Relaxed structures from a DFT study of these cases:
- tetrakis(dimethylamido)hafnium adsorbed on a full inhibitor layer of pivalic acid (bound by tBuCOOH → C5H9O2* + ½ H2; 3.8 per nm²) on bare Ru(0001)
- the reaction Hf(NMe2)4 → C8H23HfN4* + H* (by C-H scission; Hf(NMe2)4 = tetrakis(dimethylamido)hafnium) at a full inhibitor layer of pivalic acid (bound by tBuCOOH → C5H9O2* + ½ H2; 3.8 per nm²) on bare Ru(0001)
- the reaction [C5H9O2]* + Hf(NMe2)4 → NMe2* + [C5H9O2]Hf(NMe2)3* (Hf(NMe2)4 = tetrakis(dimethylamido)hafnium) at a full inhibitor layer of pivalic acid (bound by tBuCOOH → C5H9O2* + ½ H2; 3.8 per nm²) on bare Ru(0001)
- the reaction Hf(NMe2)4 → Hf(NMe2)3* + NMe2* (Hf(NMe2)4 = tetrakis(dimethylamido)hafnium) at a full inhibitor layer of pivalic acid (bound by tBuCOOH → C5H9O2* + ½ H2; 3.8 per nm²) on bare Ru(0001)
- tetrakis(dimethylamido)hafnium adsorbed on a full inhibitor layer of pivalic acid (bound by tBuCOOH → C5H9O2* + ½ H2; 3.8 per nm²), less one molecule per cell, on bare Ru(0001)
- the reaction Hf(NMe2)4 → C8H23HfN4* + H* (by C-H scission; Hf(NMe2)4 = tetrakis(dimethylamido)hafnium) at a full inhibitor layer of pivalic acid (bound by tBuCOOH → C5H9O2* + ½ H2; 3.8 per nm²), less one molecule per cell, on bare Ru(0001)
- the reaction [C5H9O2]* + Hf(NMe2)4 → NMe2* + [C5H9O2]Hf(NMe2)3* (Hf(NMe2)4 = tetrakis(dimethylamido)hafnium) at a full inhibitor layer of pivalic acid (bound by tBuCOOH → C5H9O2* + ½ H2; 3.8 per nm²), less one molecule per cell, on bare Ru(0001)
- the reaction Hf(NMe2)4 → Hf(NMe2)3* + NMe2* (Hf(NMe2)4 = tetrakis(dimethylamido)hafnium) at a full inhibitor layer of pivalic acid (bound by tBuCOOH → C5H9O2* + ½ H2; 3.8 per nm²), less one molecule per cell, on bare Ru(0001)

They can include metastable forms and reference structures, such as a clean host or a free molecule. Learned potentials proposed many of the starting structures, and made any amorphous part.

A slab (C38H78HfN4O12Ru100), relaxed in r2SCAN+rVV10 with the first 50 atoms held:
233
Lattice="13.485 0 0 -6.7425 11.6784 0 0 0 32.5" pbc="T T F"
Ru 0 1.557 6
Ru 2.697 1.557 6
Ru 5.394 1.557 6
Ru 8.091 1.557 6
Ru 10.788 1.557 6
Ru -1.349 3.893 6
Ru 1.348 3.893 6
Ru 4.045 3.893 6
Ru 6.742 3.893 6
Ru 9.439 3.893 6
Ru -2.697 6.229 6
Ru 0 6.229 6
Ru 2.697 6.229 6
Ru 5.394 6.229 6
Ru 8.091 6.229 6
Ru -4.046 8.564 6
Ru -1.349 8.564 6
Ru 1.348 8.564 6
Ru 4.045 8.564 6
Ru 6.742 8.564 6
Ru -5.394 10.9 6
Ru -2.697 10.9 6
Ru 0 10.9 6
Ru 2.697 10.9 6
Ru 5.394 10.9 6
Ru 1.348 0.779 8.126
Ru 4.045 0.779 8.126
Ru 6.742 0.779 8.126
Ru 9.439 0.779 8.126
Ru 12.136 0.779 8.126
Ru 0 3.114 8.126
Ru 2.697 3.114 8.126
Ru 5.394 3.114 8.126
Ru 8.091 3.114 8.126
Ru 10.788 3.114 8.126
Ru -1.349 5.45 8.126
Ru 1.348 5.45 8.126
Ru 4.045 5.45 8.126
Ru 6.742 5.45 8.126
Ru 9.439 5.45 8.126
Ru -2.697 7.786 8.126
Ru 0 7.786 8.126
Ru 2.697 7.786 8.126
Ru 5.394 7.786 8.126
Ru 8.091 7.786 8.126
Ru -4.046 10.121 8.126
Ru -1.349 10.121 8.126
Ru 1.348 10.121 8.126
Ru 4.045 10.121 8.126
Ru 6.742 10.121 8.126
Ru 8.089 1.55 10.246
Ru 4.041 3.895 10.249
Ru 6.744 3.899 10.236
Ru -2.704 6.233 10.242
Ru 5.388 6.225 10.237
Ru 2.694 10.899 10.248
Ru -0.008 1.553 10.259
Ru 2.697 1.561 10.253
Ru 5.399 1.56 10.255
Ru 10.788 1.555 10.266
Ru -1.354 3.887 10.263
Ru 1.351 3.887 10.251
Ru 9.448 3.888 10.26
Ru -0.002 6.225 10.259
Ru 2.699 6.235 10.255
Ru 8.087 6.237 10.257
Ru -4.043 8.568 10.276
Ru -1.35 8.566 10.256
Ru 1.353 8.574 10.267
Ru 4.037 8.564 10.251
Ru 6.745 8.563 10.264
Ru -5.394 10.897 10.256
Ru -2.7 10.896 10.257
Ru 0.003 10.902 10.278
Ru 5.399 10.898 10.264
Ru 1.353 0.788 12.324
Ru 4.037 0.81 12.262
Ru 6.712 0.81 12.334
Ru 9.414 0.769 12.274
Ru 12.117 0.766 12.329
Ru 0.041 3.13 12.297
Ru 2.698 3.094 12.279
Ru 5.422 3.145 12.293
Ru 8.105 3.135 12.265
Ru -1.355 5.443 12.306
Ru 1.327 5.447 12.303
Ru 4.013 5.444 12.313
Ru 9.432 5.4 12.261
Ru 6.759 5.461 12.273
Ru 0.009 7.737 12.269
Ru -2.685 7.756 12.315
Ru 2.722 7.776 12.339
Ru 5.419 7.807 12.273
Ru 8.106 7.765 12.35
Ru -1.342 10.102 12.315
Ru 4.068 10.109 12.282
Ru 6.706 10.088 12.283
Ru -4.056 10.153 12.337
Ru 10.787 3.099 12.361
Ru 1.335 10.125 12.352
H -0.009 4.688 13.402
O 1.39 0.598 14.409
O 11.812 0.786 14.437
O 6.205 0.966 14.411
O 5.753 3.163 14.366
O 3.758 5.538 14.428
O -2.824 7.403 14.397
O 8.421 7.468 14.444
O 3.208 7.712 14.426
O -1.19 9.867 14.403
O 1.053 9.962 14.445
O -4.182 10.359 14.45
O 10.838 2.803 14.515
H 8.758 0.522 14.735
C 5.799 2.035 14.94
C -3.941 7.133 14.921
C 11.073 1.652 14.987
H 9.207 4.382 15.045
C 3.673 6.677 14.973
C -0.075 9.725 14.971
C -4.906 11.242 14.986
H 7.726 5.297 15.321
H -0.329 7.129 15.296
H 8.476 2.16 15.361
H 0.66 3.791 15.369
H 6.183 10.348 15.425
H 6.276 7.071 15.485
H 1.366 7.598 15.528
C 8.819 1.16 15.627
H 3.183 1.786 15.559
H 3.742 3.449 15.67
H -2.141 5.122 15.684
H 5.776 5.392 15.663
H 7.355 9.04 15.669
C 8.67 5.005 15.767
H 1.882 5.102 15.834
H 3.732 10.761 15.841
C 0.38 7.598 15.986
C 1.098 4.424 16.14
C 5.754 6.37 16.14
H 4.62 8.901 16.125
C 6.933 9.942 16.111
C 10.239 1.196 16.197
C 3.76 2.481 16.173
C 9.526 6.22 16.155
H -2.091 11.594 16.212
H -0.074 0.953 16.349
C 5.205 1.993 16.344
C -0.043 9.031 16.342
H 8.142 0.723 16.362
C 4.308 6.798 16.362
H -2.157 8.642 16.352
C -5.45 10.97 16.386
C -2.568 5.713 16.499
C 3.89 11.48 16.644
H -0.735 2.985 16.655
H 8.47 4.398 16.653
H -1.888 6.522 16.741
H 1.906 9.854 16.696
H -3.877 9.575 16.829
H 6.232 0.198 16.924
C 5.214 0.578 16.87
H 6.048 3.923 16.909
H 0.401 7.005 16.908
C 4.245 8.217 16.877
H 4.933 11.439 16.946
C 0.697 0.546 16.997
H 3.622 4.829 17.038
C -1.388 8.984 17.04
H 1.464 1.309 17.141
H 10.218 3.177 17.086
H 6.283 6.325 17.094
H 8.052 7.507 17.134
H 3.227 8.502 17.121
H 6.447 9.689 17.054
H 3.277 2.559 17.152
C 5.979 2.909 17.293
C 1.007 9.634 17.26
C -4.431 10.361 17.33
C 10.261 2.137 17.396
N 0.693 4.365 17.364
H -2.669 5.075 17.377
C 3.671 5.856 17.384
C 8.944 6.936 17.378
H -1.676 9.952 17.436
H 6.991 2.534 17.458
H 3.276 11.191 17.501
C -0.411 3.431 17.594
H 2.657 6.239 17.602
H 0.659 10.552 17.737
H -3.728 11.109 17.692
H -3.809 7.62 17.811
H 4.859 8.313 17.777
H 4.784 0.548 17.875
H -1.324 8.291 17.886
H 0.259 0.304 17.972
H 9.388 1.928 18.023
H 11.146 1.97 18.012
H -1.246 3.96 18.034
H 1.243 8.915 18.049
H 8.684 6.193 18.139
H -4.947 9.931 18.193
H -0.112 2.641 18.285
H 5.467 2.939 18.26
H 4.267 5.874 18.299
H -1.48 6.026 19.28
H 3.517 2.244 19.425
H 1.761 2.4 19.405
Hf 1.338 5.244 19.375
H 3.672 7.325 19.618
H 2.808 8.859 19.576
H -2.315 4.558 19.79
C 2.662 2.66 19.973
N 1.594 7.17 19.986
N 2.785 4.098 20.144
C -1.567 5.303 20.1
C 2.858 7.882 20.077
H 0.474 8.954 20.169
H 4.888 4.149 20.32
N -0.293 4.679 20.401
H -0.414 7.484 20.577
C 0.561 7.964 20.636
H 2.601 2.145 20.942
C 3.987 4.456 20.867
H -1.092 2.828 21.031
H 4.035 5.533 21.029
H -1.975 5.835 20.971
H 3.121 8.065 21.129
C -0.438 3.635 21.394
H 0.531 3.207 21.647
H 0.796 8.119 21.698
H 4.014 3.967 21.85
H -0.887 4.027 22.316

A slab (C38H78HfN4O12Ru100), relaxed in r2SCAN+rVV10 with the first 50 atoms held:
233
Lattice="13.485 0 0 -6.7425 11.6784 0 0 0 32.5" pbc="T T F"
Ru 0 1.557 6
Ru 2.697 1.557 6
Ru 5.394 1.557 6
Ru 8.091 1.557 6
Ru 10.788 1.557 6
Ru -1.349 3.893 6
Ru 1.348 3.893 6
Ru 4.045 3.893 6
Ru 6.742 3.893 6
Ru 9.439 3.893 6
Ru -2.697 6.229 6
Ru 0 6.229 6
Ru 2.697 6.229 6
Ru 5.394 6.229 6
Ru 8.091 6.229 6
Ru -4.046 8.564 6
Ru -1.349 8.564 6
Ru 1.348 8.564 6
Ru 4.045 8.564 6
Ru 6.742 8.564 6
Ru -5.394 10.9 6
Ru -2.697 10.9 6
Ru 0 10.9 6
Ru 2.697 10.9 6
Ru 5.394 10.9 6
Ru 1.348 0.779 8.126
Ru 4.045 0.779 8.126
Ru 6.742 0.779 8.126
Ru 9.439 0.779 8.126
Ru 12.136 0.779 8.126
Ru 0 3.114 8.126
Ru 2.697 3.114 8.126
Ru 5.394 3.114 8.126
Ru 8.091 3.114 8.126
Ru 10.788 3.114 8.126
Ru -1.349 5.45 8.126
Ru 1.348 5.45 8.126
Ru 4.045 5.45 8.126
Ru 6.742 5.45 8.126
Ru 9.439 5.45 8.126
Ru -2.697 7.786 8.126
Ru 0 7.786 8.126
Ru 2.697 7.786 8.126
Ru 5.394 7.786 8.126
Ru 8.091 7.786 8.126
Ru -4.046 10.121 8.126
Ru -1.349 10.121 8.126
Ru 1.348 10.121 8.126
Ru 4.045 10.121 8.126
Ru 6.742 10.121 8.126
Ru 2.695 1.547 10.245
Ru 8.086 1.55 10.249
Ru -0.016 1.559 10.247
Ru 1.337 3.893 10.218
Ru 4.052 3.908 10.249
Ru 6.751 3.899 10.243
Ru 0.006 6.236 10.241
Ru 5.395 6.226 10.234
Ru 5.4 1.56 10.251
Ru 10.786 1.556 10.271
Ru -1.352 3.874 10.266
Ru 9.453 3.885 10.269
Ru -2.707 6.237 10.258
Ru 2.695 6.236 10.254
Ru 8.091 6.237 10.261
Ru -4.043 8.568 10.288
Ru -1.356 8.562 10.264
Ru 1.348 8.581 10.267
Ru 4.035 8.566 10.25
Ru 6.747 8.564 10.26
Ru -5.391 10.89 10.256
Ru -2.701 10.889 10.261
Ru 0.007 10.902 10.282
Ru 2.691 10.898 10.263
Ru 5.392 10.898 10.26
Ru 2.72 3.089 12.25
Ru 1.338 0.763 12.307
Ru 4.043 0.793 12.255
Ru 6.695 0.82 12.333
Ru 9.447 0.773 12.297
Ru 12.129 0.761 12.286
Ru 5.416 3.145 12.285
Ru 8.108 3.141 12.269
Ru 0.037 3.159 12.331
Ru 1.322 5.398 12.302
Ru 9.434 5.398 12.272
Ru -1.37 5.459 12.27
Ru 4.057 5.477 12.311
Ru 6.765 5.459 12.279
Ru 0.001 7.748 12.271
Ru 2.692 7.765 12.316
Ru 5.417 7.811 12.269
Ru -1.337 10.101 12.315
Ru 4.078 10.119 12.294
Ru 6.691 10.113 12.282
Ru 10.8 3.096 12.378
Ru -2.701 7.752 12.351
Ru 8.09 7.765 12.351
Ru 1.332 10.135 12.371
Ru -4.064 10.152 12.353
N 0.823 4.249 13.99
H 2.755 3.222 14.195
H 9.138 1.731 14.259
O 1.359 0.599 14.386
O 6.163 1.002 14.413
O 5.511 3.143 14.362
O 4.093 5.721 14.418
O 2.855 7.587 14.379
O -1.198 9.986 14.39
H -0.923 5.367 14.454
O -2.93 7.375 14.455
O 8.317 7.474 14.46
O 1.041 10.105 14.507
O -4.262 10.338 14.483
H 11.196 0.176 14.831
O 11.151 3.005 14.832
C 1.869 3.607 14.767
C -0.068 4.874 14.948
C 5.725 2.052 14.96
C 3.615 6.759 14.957
C -4.058 7.159 14.984
C -0.105 9.916 15.015
C -4.974 11.243 14.994
H 9.058 4.531 15.072
H 8.172 0.678 15.314
C 8.797 1.563 15.3
H 1.464 2.75 15.31
H 6.134 10.368 15.26
H -0.679 7.479 15.421
H 2.325 4.323 15.461
H 0.48 5.639 15.503
H 3.241 1.719 15.644
H 8.204 2.442 15.556
H -0.472 4.137 15.64
H 7.549 5.304 15.56
H 1.064 7.721 15.653
H 7.257 9.078 15.666
H 3.199 10.971 15.679
C 10.689 0.076 15.8
H 6.109 7.27 15.827
H 4.446 9.132 15.835
H 4.1 0.202 15.918
C 10.999 2.496 15.939
C 8.56 5.065 15.888
H -2.246 5.29 15.989
C 6.804 9.995 16.039
C 0.084 7.844 16.111
H -0.156 1.064 16.206
C 10.001 1.382 16.19
C 3.938 1.209 16.305
H 4.396 3.944 16.324
C 9.359 6.318 16.276
H -2.316 9.037 16.296
C 5.256 1.971 16.41
H 5.658 5.685 16.424
C 4.028 7.104 16.389
H 2.812 8.877 16.394
C -0.187 9.318 16.432
C -5.591 11.019 16.377
H 4.677 11.447 16.545
C 5.494 6.747 16.56
C 3.843 8.598 16.564
C -2.752 5.877 16.749
H 6.57 0.313 16.799
H 8.509 4.397 16.756
C 0.536 0.624 16.919
H 6.222 9.772 16.934
O 11.733 2.837 16.971
C 5.012 3.347 16.992
H -2.134 6.731 17.014
H 0.028 7.253 17.03
C -1.589 9.424 17.007
H -4.112 9.578 16.976
H 1.668 10.348 16.962
H 5.956 3.874 17.143
H 7.822 7.634 17.111
H 1.298 1.37 17.152
H -1.846 10.455 17.24
H 3.491 1.152 17.298
C 6.215 1.208 17.299
H 3.299 5.282 17.34
H 2.119 6.599 17.298
C 3.174 6.36 17.414
C 8.676 7.048 17.433
C 0.836 9.845 17.446
C -4.679 10.389 17.415
H 7.069 1.829 17.561
H -2.878 5.249 17.635
H 5.82 7.031 17.564
H 4.14 8.904 17.573
C 9.589 1.329 17.655
H 1.377 4.311 17.672
H 8.79 0.606 17.804
H 0.01 0.392 17.853
H -4.105 7.708 17.939
H -1.644 8.848 17.936
H -3.985 11.103 17.854
H 9.239 2.3 18.02
H 4.52 3.256 17.966
H -0.262 4.881 17.981
H 1.245 9.02 18.034
H 0.37 10.54 18.145
H 5.713 0.918 18.227
H 8.329 6.309 18.163
H -5.293 9.979 18.222
H 10.396 0.954 18.298
H 3.481 6.663 18.42
C 0.644 4.497 18.467
H 4.931 10.901 18.719
Hf 12.004 2.561 18.978
H 2.337 2.555 19.103
H 1.038 5.295 19.112
N 0.367 3.289 19.215
C 1.548 2.75 19.845
C 5.108 11.091 19.779
H -1.516 5.587 19.867
N 12.019 0.824 20.035
N 10.795 3.847 19.989
H -3.252 5.886 20.005
H 6.002 10.519 20.07
H 8.688 3.895 20.229
H 1.32 1.807 20.344
C -2.434 5.229 20.335
H 4.257 10.675 20.338
H 9.431 2.299 20.429
H 1.965 3.445 20.587
C 9.576 3.368 20.612
H -2.329 5.356 21.423
C 12.233 1.083 21.452
H -1.133 2.157 21.641
H 9.597 3.514 21.702
H 13.139 0.583 21.822
H 11.385 0.736 22.06

A slab (C33H69HfN4O10Ru100), relaxed in r2SCAN+rVV10 with the first 50 atoms held:
217
Lattice="13.485 0 0 -6.7425 11.6784 0 0 0 30" pbc="T T F"
Ru 0 1.557 6
Ru 2.697 1.557 6
Ru 5.394 1.557 6
Ru 8.091 1.557 6
Ru 10.788 1.557 6
Ru -1.349 3.893 6
Ru 1.348 3.893 6
Ru 4.045 3.893 6
Ru 6.742 3.893 6
Ru 9.439 3.893 6
Ru -2.697 6.229 6
Ru 0 6.229 6
Ru 2.697 6.229 6
Ru 5.394 6.229 6
Ru 8.091 6.229 6
Ru -4.046 8.564 6
Ru -1.349 8.564 6
Ru 1.348 8.564 6
Ru 4.045 8.564 6
Ru 6.742 8.564 6
Ru -5.394 10.9 6
Ru -2.697 10.9 6
Ru 0 10.9 6
Ru 2.697 10.9 6
Ru 5.394 10.9 6
Ru 1.348 0.779 8.126
Ru 4.045 0.779 8.126
Ru 6.742 0.779 8.126
Ru 9.439 0.779 8.126
Ru 12.136 0.779 8.126
Ru 0 3.114 8.126
Ru 2.697 3.114 8.126
Ru 5.394 3.114 8.126
Ru 8.091 3.114 8.126
Ru 10.788 3.114 8.126
Ru -1.349 5.45 8.126
Ru 1.348 5.45 8.126
Ru 4.045 5.45 8.126
Ru 6.742 5.45 8.126
Ru 9.439 5.45 8.126
Ru -2.697 7.786 8.126
Ru 0 7.786 8.126
Ru 2.697 7.786 8.126
Ru 5.394 7.786 8.126
Ru 8.091 7.786 8.126
Ru -4.046 10.121 8.126
Ru -1.349 10.121 8.126
Ru 1.348 10.121 8.126
Ru 4.045 10.121 8.126
Ru 6.742 10.121 8.126
Ru 5.394 1.557 10.236
Ru 8.096 1.551 10.246
Ru 6.741 3.904 10.247
Ru 5.392 6.23 10.237
Ru 8.087 6.233 10.248
Ru 2.702 10.899 10.242
Ru -0.008 1.562 10.251
Ru 2.692 1.564 10.252
Ru 10.791 1.56 10.26
Ru -1.346 3.898 10.262
Ru 1.355 3.892 10.258
Ru 4.043 3.9 10.264
Ru 9.446 3.896 10.261
Ru -2.692 6.238 10.256
Ru 0.001 6.229 10.258
Ru 2.702 6.23 10.256
Ru -4.04 8.565 10.274
Ru -1.353 8.562 10.269
Ru 1.35 8.566 10.26
Ru 4.039 8.562 10.253
Ru 6.737 8.564 10.252
Ru -5.392 10.9 10.254
Ru -2.701 10.89 10.268
Ru 0.004 10.901 10.276
Ru 5.397 10.895 10.257
Ru 1.337 0.791 12.308
Ru 4.051 0.788 12.286
Ru 6.726 0.836 12.302
Ru 9.424 0.773 12.267
Ru 12.113 0.767 12.314
Ru 5.424 3.129 12.297
Ru 8.108 3.137 12.264
Ru 10.804 3.111 12.339
Ru 0.034 3.159 12.287
Ru 2.685 3.152 12.299
Ru -1.316 5.446 12.297
Ru 1.355 5.449 12.31
Ru 9.439 5.418 12.273
Ru 4.045 5.465 12.305
Ru 6.728 5.452 12.285
Ru 0.018 7.727 12.287
Ru 2.702 7.761 12.306
Ru 5.37 7.782 12.296
Ru 8.082 7.768 12.312
Ru -4.071 10.143 12.331
Ru -1.316 10.108 12.322
Ru 1.359 10.127 12.332
Ru 4.056 10.083 12.283
Ru 6.7 10.092 12.279
Ru -2.712 7.754 12.367
O 6.215 1.956 14.173
O 1.328 0.598 14.364
O 11.692 0.74 14.39
O 4.22 0.964 14.382
O 10.903 2.833 14.426
O 8.204 7.608 14.374
O -1.067 10.035 14.381
O 1.176 10.078 14.409
O -4.29 10.334 14.409
O -3.043 7.507 14.48
C 5.077 1.801 14.763
C 11.073 1.692 14.949
H 3.276 3.901 14.942
H 8.215 4.995 15.002
C -4.195 7.334 14.971
C 0.048 9.881 14.956
C -4.981 11.241 14.953
H 5.745 4.437 15.197
H 9.969 4.796 15.207
H 8.567 0.723 15.265
H 3.139 6.176 15.364
H -0.724 7.444 15.408
H 3.403 7.924 15.371
H 6.03 10.595 15.447
H 8.617 2.481 15.455
H 4.774 6.822 15.531
H 1.046 7.513 15.533
H 2.619 2.382 15.566
H 0.99 5.012 15.612
H 7.066 9.161 15.609
C 9.046 5.094 15.709
C 3.319 3.189 15.777
C 3.725 6.973 15.834
C 8.863 1.536 15.937
C 4.746 2.67 15.967
C 0.11 7.758 16.042
H 0.403 3.426 16.12
C 5.712 3.838 16.113
C 6.755 10.089 16.088
H 3.692 10.959 16.108
H -0.668 4.833 16.192
C 10.361 1.441 16.278
H 6.723 3.494 16.332
C 9.131 6.524 16.261
H 6.971 6.739 16.328
C 0.037 9.265 16.344
H 0.093 1.164 16.417
C 0.368 4.501 16.354
H -2.108 9.315 16.449
C -5.511 10.995 16.36
H 8.865 4.406 16.535
H 2.165 9.487 16.632
H 2.997 3.698 16.691
H -2.228 6.435 16.693
H -4.167 9.351 16.745
C 10.659 0.06 16.836
H 8.274 1.444 16.855
H 10.757 3.499 16.888
H 5.374 4.48 16.93
C 0.8 0.614 17.037
C 7.827 6.82 16.998
H 0.065 7.193 16.977
H 6.268 9.846 17.034
H 4.112 0.945 17.124
C -1.258 9.604 17.059
H 4.96 11.652 17.124
H 1.656 1.262 17.236
C 4.804 1.782 17.216
C -3.168 6.624 17.211
C 1.241 9.685 17.169
C -4.517 10.254 17.238
H -1.32 10.677 17.247
C 10.776 2.495 17.303
N 3.56 6.975 17.267
H 5.811 1.39 17.377
H 7.826 7.813 17.444
H 1.197 10.751 17.401
H 4.095 9.012 17.514
H -3.65 10.87 17.472
H 11.786 2.291 17.654
N 0.821 4.786 17.698
H -3.111 7.605 17.683
H 3.305 11.569 17.726
H 7.706 6.088 17.801
H 5.417 7.857 17.755
C 4.341 8.015 17.905
H 0.325 0.381 17.995
H -3.285 5.877 18.001
H -1.302 9.084 18.019
H 4.518 2.382 18.082
H 1.264 9.122 18.106
H 10.105 2.458 18.167
H -4.999 9.977 18.18
Hf 2.38 5.834 18.468
H -1.055 4.438 18.616
H 0.058 3.055 18.673
C 0.003 4.153 18.715
H 4.156 8.037 18.984
H 5.397 5.757 19.088
H -0.407 6.97 19.257
H 5.717 4.063 19.481
N 3.675 4.628 19.509
H 0.323 4.463 19.718
C 5.075 4.926 19.719
N 1.58 7.011 19.943
C 0.185 7.362 20.088
H 0.038 8.453 20.115
H 3.846 2.627 20.187
H 2.204 3.275 20.171
C 3.248 3.535 20.359
H 5.283 5.196 20.768
H -0.241 6.96 21.022
H 3.398 7.172 20.988
C 2.364 7.522 21.047
H 2.381 8.624 21.067
H 3.346 3.784 21.427
H 1.964 7.186 22.016

A slab (C25H45O10Ru100), relaxed in r2SCAN+rVV10 with the first 50 atoms held:
180
Lattice="13.485 0 0 -6.7425 11.6784 0 0 0 25" pbc="T T F"
Ru 0 1.557 6
Ru 2.697 1.557 6
Ru 5.394 1.557 6
Ru 8.091 1.557 6
Ru 10.788 1.557 6
Ru -1.349 3.893 6
Ru 1.348 3.893 6
Ru 4.045 3.893 6
Ru 6.742 3.893 6
Ru 9.439 3.893 6
Ru -2.697 6.229 6
Ru 0 6.229 6
Ru 2.697 6.229 6
Ru 5.394 6.229 6
Ru 8.091 6.229 6
Ru -4.046 8.564 6
Ru -1.349 8.564 6
Ru 1.348 8.564 6
Ru 4.045 8.564 6
Ru 6.742 8.564 6
Ru -5.394 10.9 6
Ru -2.697 10.9 6
Ru 0 10.9 6
Ru 2.697 10.9 6
Ru 5.394 10.9 6
Ru 1.348 0.779 8.126
Ru 4.045 0.779 8.126
Ru 6.742 0.779 8.126
Ru 9.439 0.779 8.126
Ru 12.136 0.779 8.126
Ru 0 3.114 8.126
Ru 2.697 3.114 8.126
Ru 5.394 3.114 8.126
Ru 8.091 3.114 8.126
Ru 10.788 3.114 8.126
Ru -1.349 5.45 8.126
Ru 1.348 5.45 8.126
Ru 4.045 5.45 8.126
Ru 6.742 5.45 8.126
Ru 9.439 5.45 8.126
Ru -2.697 7.786 8.126
Ru 0 7.786 8.126
Ru 2.697 7.786 8.126
Ru 5.394 7.786 8.126
Ru 8.091 7.786 8.126
Ru -4.046 10.121 8.126
Ru -1.349 10.121 8.126
Ru 1.348 10.121 8.126
Ru 4.045 10.121 8.126
Ru 6.742 10.121 8.126
Ru 5.394 1.558 10.239
Ru 8.094 1.551 10.246
Ru 6.741 3.906 10.248
Ru 5.392 6.23 10.239
Ru 8.087 6.233 10.248
Ru 2.704 10.9 10.239
Ru -0.009 1.561 10.253
Ru 2.692 1.563 10.253
Ru 10.792 1.559 10.26
Ru -1.346 3.897 10.261
Ru 1.354 3.893 10.258
Ru 4.044 3.9 10.262
Ru 9.446 3.895 10.26
Ru -2.692 6.237 10.255
Ru 0.001 6.228 10.257
Ru 2.702 6.23 10.255
Ru -4.039 8.565 10.272
Ru -1.353 8.565 10.271
Ru 1.35 8.566 10.257
Ru 4.039 8.562 10.252
Ru 6.736 8.564 10.251
Ru -5.392 10.9 10.253
Ru -2.697 10.891 10.274
Ru 0.001 10.902 10.28
Ru 5.398 10.897 10.258
Ru 1.336 0.787 12.311
Ru 4.051 0.793 12.292
Ru 6.723 0.836 12.308
Ru 9.425 0.773 12.265
Ru 12.11 0.766 12.32
Ru 5.428 3.13 12.3
Ru 8.109 3.138 12.264
Ru 10.803 3.109 12.336
Ru 0.034 3.159 12.285
Ru 2.683 3.15 12.296
Ru -1.315 5.444 12.294
Ru 9.44 5.418 12.271
Ru 1.357 5.45 12.309
Ru 4.044 5.465 12.306
Ru 6.728 5.455 12.284
Ru 0.018 7.728 12.284
Ru 2.703 7.76 12.302
Ru 5.367 7.783 12.297
Ru 8.082 7.77 12.309
Ru -4.067 10.143 12.327
Ru -1.31 10.104 12.34
Ru 1.364 10.131 12.323
Ru 4.057 10.084 12.282
Ru 6.702 10.092 12.278
Ru -2.713 7.753 12.365
O 6.175 2.024 14.177
O 1.325 0.577 14.368
O 11.711 0.758 14.408
O 4.189 1.017 14.392
O 10.91 2.847 14.414
O 8.203 7.621 14.368
O -1.015 9.958 14.415
O 1.226 10.08 14.397
O -4.264 10.33 14.396
O -3.044 7.498 14.473
C 5.04 1.858 14.775
C 11.115 1.724 14.966
H 3.286 3.996 15.017
H 8.127 5.018 15.016
C -4.198 7.334 14.964
C 0.118 9.818 14.958
C -4.957 11.229 14.951
H 9.886 4.787 15.149
H 5.724 4.495 15.313
H -0.589 7.325 15.417
H 1.184 7.441 15.418
H 8.643 0.733 15.489
H 6.059 10.628 15.54
H 2.577 2.49 15.62
H 8.676 2.498 15.55
H 7.072 9.175 15.627
C 8.988 5.097 15.688
C 3.306 3.27 15.839
C 4.721 2.699 16.006
C 0.279 7.653 15.996
C 8.964 1.594 16.085
C 6.797 10.096 16.141
C 5.719 3.835 16.186
C 9.12 6.52 16.249
C 10.483 1.534 16.345
H 6.729 3.455 16.333
C 0.182 9.156 16.329
H 3.827 11.046 16.284
H 6.966 6.809 16.352
C -5.441 10.976 16.373
H 0.235 1.186 16.48
H 8.833 4.406 16.518
H -1.959 9.174 16.53
H -2.235 6.36 16.641
H 2.333 9.363 16.571
H -4.099 9.31 16.668
H 10.855 3.633 16.816
H 3.006 3.793 16.751
H 0.321 7.071 16.922
C 10.81 0.185 16.963
H 8.432 1.562 17.041
C 7.835 6.847 17.009
C 0.929 0.598 17.079
H 4.098 0.917 17.081
H 5.439 4.427 17.06
C -1.086 9.453 17.112
C 1.415 9.59 17.111
H 6.342 9.837 17.101
H 11.86 0.117 17.227
C 4.783 1.753 17.213
C -3.159 6.579 17.177
C -4.412 10.21 17.19
H 1.812 1.207 17.274
H 5.794 1.356 17.345
C 10.948 2.656 17.28
H -1.154 10.519 17.342
H 1.393 10.663 17.311
H -3.523 10.811 17.378
H 7.874 7.829 17.475
H 11.994 2.509 17.559
H -3.063 7.557 17.647
H 7.702 6.104 17.799
H 10.223 0.06 17.876
H 0.464 0.368 18.042
H -3.284 5.837 17.969
H 4.507 2.296 18.119
H -1.084 8.899 18.053
H 1.436 9.066 18.069
H 10.351 2.642 18.196
H -4.842 9.93 18.155
